Relaxed structures from a DFT study of a free-standing (001) film of 6 cation layers cut from monoclinic (P21/c) Hf0.5Zr0.5O2; Hf and Zr in alternate planes, with 2 × (O replaced by 2 F) on each face per 27 Å² cell

They can include metastable forms, forms that only their symmetry keeps from distorting, and reference structures, such as a clean host or a free molecule. Many lattices were held, and may come from another functional. Learned potentials proposed many of the starting structures, and made any amorphous part.

A film (8 F, 6 Hf, 20 O and 6 Zr atoms), relaxed in r2SCAN+rVV10:
40
Lattice="5.1087 0 0 0 5.2076 0 0 0 31.1" pbc="T T F"
F 2.334 0.567 6.978
F 4.083 3.847 7.854
F 4.637 1.31 7.954
Hf 3.018 0.261 8.715
F 1.233 4.464 8.912
Zr 0.073 2.782 9.306
O 1.874 1.829 9.457
O 3.612 3.983 10.269
O 4.138 1.289 10.412
O 0.773 3.359 11.246
Hf 2.566 2.4 11.419
Zr 4.766 4.999 11.852
O 1.438 0.796 12.061
O 3.179 3.857 12.848
O 3.696 1.349 13.013
O 0.367 4.422 13.808
Hf 2.139 0.214 14.011
Zr 4.351 2.818 14.444
O 1.007 1.796 14.667
O 2.761 3.953 15.434
O 3.274 1.256 15.611
O 5.061 3.399 16.399
Hf 1.721 2.392 16.606
Zr 3.935 4.998 17.04
O 0.588 0.812 17.265
O 2.338 3.866 18.032
O 2.854 1.357 18.2
O 4.636 4.419 18.999
Hf 1.307 0.213 19.2
Zr 3.499 2.815 19.636
O 0.167 1.814 19.836
O 1.893 3.92 20.633
O 2.421 1.218 20.784
O 4.195 3.401 21.605
Hf 0.884 2.423 21.734
F 4.814 0.811 22.227
Zr 3.037 4.943 22.371
F 1.369 3.896 23.089
F 1.973 1.418 23.199
F 3.669 4.625 24.122
